Relaxed structures: Pnma SrY2O4(001) on Pm-3m BaSnO3(110)

2 cells of SrY2O4(001) on 3 of BaSnO3(110), with [010] along [1-11]; the film is strained by +4.9% and +0.7% in the plane and −2.1% along its normal. The learned potential PET-MAD placed the film on the substrate, for up to three pairs of terminations. DFT then relaxed up to 6 Å on each side of the interface, with the rest of the substrate held and the rest of the film rigid, and the same atoms of each slab alone.

The interface (21 Ba, 127 O, 21 Sn, 16 Sr and 32 Y atoms), relaxed in r2SCAN+rVV10:
217
Lattice="4.1233 5.8312 0 -8.2465 5.8312 0 0 0 56" pbc="T T F"
O -6.184 4.471 6.606
O -2.061 4.47 6.606
O 2.063 4.471 6.606
Ba -4.122 5.684 7.615
Ba 0.001 5.684 7.615
Ba -4.122 11.515 7.615
O 0.001 2.621 7.758
O -4.122 8.452 7.758
O 0.001 8.452 7.758
Sn -2.06 2.974 7.855
Sn 2.063 2.974 7.855
Sn -2.06 8.805 7.855
O -6.185 7.136 9.054
O -2.061 7.136 9.054
O 2.062 7.136 9.054
O -2.065 4.23 9.427
O 2.058 4.23 9.427
O -2.065 10.061 9.427
O -0.001 0.017 10.685
Ba -0.002 2.889 10.736
Sn -6.185 5.826 10.69
O -4.124 5.848 10.685
Sn -2.062 5.826 10.69
O -0.001 5.848 10.685
Sn 2.061 5.826 10.69
Ba -4.126 8.72 10.736
Ba -0.003 8.72 10.736
O -2.062 1.458 12.158
O -6.185 4.373 12.158
O -2.062 4.373 12.158
O 2.062 4.373 12.158
O -6.185 7.289 12.158
O -2.062 7.289 12.158
Ba 0 0 13.616
O -4.123 2.916 13.616
Sn -2.062 2.916 13.616
O 0 2.916 13.616
Sn 2.062 2.916 13.616
Ba -4.123 5.831 13.616
Ba 0 5.831 13.616
O -4.123 8.747 13.616
Sn -2.062 8.747 13.616
O -2.062 1.458 15.074
O -6.185 4.373 15.074
O -2.062 4.373 15.074
O 2.062 4.373 15.074
O -6.185 7.289 15.074
O -2.062 7.289 15.074
O 0 0 16.532
Ba -4.123 2.916 16.532
Ba 0 2.916 16.532
Sn -6.185 5.831 16.532
O -4.123 5.831 16.532
Sn -2.062 5.831 16.532
O 0 5.831 16.532
Sn 2.062 5.831 16.532
Ba -4.123 8.747 16.532
O -2.062 1.458 17.99
O -6.185 4.373 17.99
O -2.062 4.373 17.99
O 2.062 4.373 17.99
O -6.185 7.289 17.99
O -2.062 7.289 17.99
Ba 0 0 19.447
O -4.123 2.916 19.447
Sn -2.062 2.916 19.447
O 0 2.916 19.447
Sn 2.062 2.916 19.447
Ba -4.123 5.831 19.447
Ba 0 5.831 19.447
O -4.123 8.747 19.447
Sn -2.062 8.747 19.447
O -2.062 1.458 20.905
O -6.185 4.373 20.905
O -2.062 4.373 20.905
O 2.062 4.373 20.905
O -6.185 7.289 20.905
O -2.062 7.289 20.905
O -4.141 5.846 22.34
O 0.004 5.807 22.333
Ba -4.142 8.74 22.32
Ba 0.007 8.716 22.331
O 0.015 0.075 22.367
Ba 0.004 2.925 22.379
Sn -6.189 5.845 22.361
Sn -2.071 5.825 22.366
Sn 2.078 5.822 22.38
O -2.162 4.281 23.708
O -2.127 10.108 23.672
O 2.211 4.31 23.788
O -6.105 7.27 23.943
O -2.081 7.258 23.885
O 2.022 7.271 23.88
O 0.019 2.979 25.156
Ba 0.063 5.725 25.196
Ba -4.139 5.77 25.216
Sn -2.08 8.851 25.246
Ba -0.038 0.097 25.313
Sn -2.058 2.951 25.317
Sn -6.194 8.717 25.429
O -0.114 8.485 25.549
O -3.931 8.299 25.84
O -6.154 4.637 26.403
O -2.283 4.556 26.483
O 2.48 4.387 26.604
O -1.781 1.774 26.957
O -6.53 7.591 27.208
O 0.122 5.209 27.566
Sr -3.81 3.383 28.085
Y -0.173 3.172 28.27
Sr -1.786 6.288 28.297
Y -4.455 8.596 28.31
Y -6.464 5.535 28.408
Y 1.984 5.882 28.401
O -4.249 6.041 28.607
O -2.164 8.802 28.666
O -4.335 10.674 28.753
O -1.797 4.175 29.53
O 0.423 7.176 29.572
O -0.574 1.518 29.821
O 1.321 4.083 29.834
O -4.354 8.247 30.53
O -6.29 5.376 30.61
Y -4.111 5.942 30.933
Y -2.02 8.836 30.938
Y -2.251 2.46 31.023
Y -0.17 5.352 31.032
Sr -4.684 10.787 31.25
Sr 1.423 2.076 31.363
O -1.961 6.622 31.597
O -4.053 3.696 31.688
O -0.745 3.596 32.22
O 1.385 6.417 32.154
O -4.825 6.454 32.962
O -2.764 9.37 32.962
O 0.122 0.779 33.45
O 2.183 3.695 33.45
Sr -2.665 4.928 33.754
Sr -0.603 7.844 33.754
Y -6.361 5.357 34.146
Y -4.299 8.273 34.146
Y 0.072 2.991 34.175
Y 2.133 5.907 34.175
O -2.223 2.437 34.539
O -0.161 5.352 34.539
O -4.712 4.184 35.247
O -2.65 7.099 35.247
O -5.764 7.132 35.683
O -3.703 10.047 35.683
O -0.008 3.05 36.393
O 2.053 5.965 36.393
Y -2.303 2.494 36.757
Y -0.241 5.409 36.757
Y -4.116 5.959 36.787
Y -2.055 8.875 36.787
Sr -7.811 6.39 37.177
Sr -5.75 9.305 37.177
O -2.353 4.707 37.487
O -0.291 7.622 37.487
O -5.658 4.867 37.966
O -3.596 7.783 37.966
O -1.533 1.951 38.783
O 0.528 4.866 38.783
O -6.477 7.622 39.265
O -4.415 10.538 39.265
Sr -3.687 3.477 39.573
Sr -1.625 6.393 39.573
Y 0.007 3.043 39.963
Y -6.427 5.407 39.993
Y 2.068 5.959 39.963
Y -4.365 8.323 39.993
O -4.132 5.965 40.357
O -2.071 8.88 40.357
O -1.642 4.218 41.068
O 0.42 7.133 41.068
O -0.588 1.27 41.502
O 1.473 4.186 41.502
O -6.346 5.351 42.212
O -4.285 8.267 42.212
Y -2.238 2.441 42.605
Y -0.177 5.357 42.605
Y -4.053 5.907 42.576
Y -1.991 8.822 42.576
Sr -6.789 7.843 42.997
Sr -4.727 10.759 42.997
O -4.002 3.694 43.304
O -1.94 6.61 43.304
O -0.699 3.536 43.787
O 1.362 6.451 43.787
O -4.825 6.454 44.6
O -2.764 9.37 44.6
O 0.073 0.803 45.063
O 2.135 3.718 45.063
Sr -2.736 4.982 45.479
Sr -0.674 7.898 45.479
Y -6.369 5.359 45.742
Y -4.307 8.275 45.742
Y 0.072 2.989 45.82
Y 2.133 5.905 45.82
O -2.22 2.425 46.181
O -0.159 5.341 46.181
O -4.776 4.234 46.812
O -2.715 7.149 46.812
O -5.9 7.215 47.208
O -3.839 10.131 47.208
O -0.049 3.077 48.199
O 2.012 5.993 48.199
Y -2.469 2.604 48.288
Y -0.408 5.52 48.288
Y -4.231 6.037 48.495
Y -2.169 8.953 48.495
Sr -7.791 6.364 48.628
Sr -5.729 9.28 48.628
O -2.403 4.743 48.679
O -0.342 7.659 48.679
O -5.979 5.086 49.396
O -3.918 8.002 49.396

The strained slab of Pnma SrY2O4(001) alone (64 O, 16 Sr and 32 Y atoms), relaxed in r2SCAN+rVV10:
112
Lattice="4.1233 5.8312 0 -8.2465 5.8312 0 0 0 35.84" pbc="T T F"
O -1.856 2.187 6.919
O 0.206 5.103 6.919
O -6.539 7.685 7.619
O -4.477 10.601 7.616
Sr -3.662 3.464 7.693
Sr -1.601 6.38 7.693
Y -0.117 3.144 7.832
Y 1.946 6.059 7.832
Y -6.6 5.542 7.991
Y -4.539 8.457 7.991
O -4.187 6.022 8.086
O -2.125 8.937 8.086
O -1.771 4.314 9.09
O 0.29 7.23 9.09
O -0.673 1.35 9.503
O 1.389 4.267 9.503
O -6.369 5.377 10.097
O -4.307 8.293 10.097
Y -4.078 5.943 10.463
Y -2.015 8.858 10.462
Y -2.263 2.475 10.577
Y -0.201 5.391 10.577
Sr 1.385 2.083 10.832
Sr 3.448 4.998 10.834
O -4.073 3.754 11.183
O -2.012 6.669 11.183
O -0.771 3.607 11.745
O 1.289 6.524 11.745
O -4.838 6.477 12.488
O -2.776 9.393 12.488
O 0.109 0.802 12.976
O 2.17 3.718 12.976
Sr -2.677 4.951 13.28
Sr -0.616 7.867 13.28
Y 0.059 3.014 13.701
Y -6.374 5.38 13.672
Y 2.121 5.93 13.701
Y -4.312 8.296 13.672
O -2.236 2.46 14.065
O -0.174 5.376 14.065
O -4.725 4.207 14.774
O -2.663 7.122 14.774
O -5.777 7.155 15.209
O -3.715 10.071 15.209
O -0.021 3.073 15.919
O 2.041 5.988 15.919
Y -2.316 2.517 16.283
Y -0.254 5.432 16.283
Y -4.129 5.982 16.313
Y -2.067 8.898 16.313
Sr -7.824 6.413 16.703
Sr -5.762 9.328 16.703
O -2.365 4.73 17.013
O -0.304 7.645 17.013
O -5.67 4.89 17.493
O -3.609 7.806 17.493
O -1.546 1.974 18.309
O 0.516 4.889 18.309
O -6.489 7.645 18.791
O -4.428 10.561 18.791
Sr -3.699 3.501 19.099
Sr -1.638 6.416 19.099
Y -0.006 3.066 19.49
Y -6.44 5.43 19.52
Y 2.056 5.982 19.49
Y -4.378 8.346 19.52
O -4.145 5.988 19.883
O -2.083 8.903 19.883
O -1.654 4.241 20.594
O 0.407 7.156 20.594
O -0.601 1.294 21.029
O 1.461 4.209 21.029
O -6.359 5.374 21.738
O -4.297 8.29 21.738
Y -2.251 2.464 22.131
Y -0.189 5.38 22.131
Y -4.065 5.93 22.102
Y -2.004 8.845 22.102
Sr -6.801 7.866 22.524
Sr -4.74 10.782 22.524
O -4.014 3.717 22.83
O -1.953 6.633 22.83
O -0.712 3.559 23.314
O 1.35 6.474 23.314
O -4.838 6.477 24.126
O -2.776 9.393 24.126
O 0.06 0.826 24.589
O 2.122 3.741 24.589
Sr -2.748 5.005 25.006
Sr -0.687 7.921 25.006
Y 0.059 3.012 25.346
Y -6.381 5.383 25.268
Y 2.121 5.928 25.346
Y -4.32 8.298 25.268
O -2.233 2.449 25.707
O -0.171 5.364 25.707
O -4.789 4.257 26.338
O -2.727 7.173 26.338
O -5.913 7.238 26.734
O -3.851 10.154 26.734
O -0.062 3.1 27.725
O 2 6.016 27.725
Y -2.482 2.627 27.814
Y -0.42 5.543 27.814
Y -4.244 6.06 28.021
Y -2.182 8.976 28.021
O -2.416 4.766 28.205
Sr -7.803 6.387 28.154
O -0.354 7.682 28.205
Sr -5.742 9.303 28.154
O -5.992 5.109 28.922
O -3.93 8.025 28.922
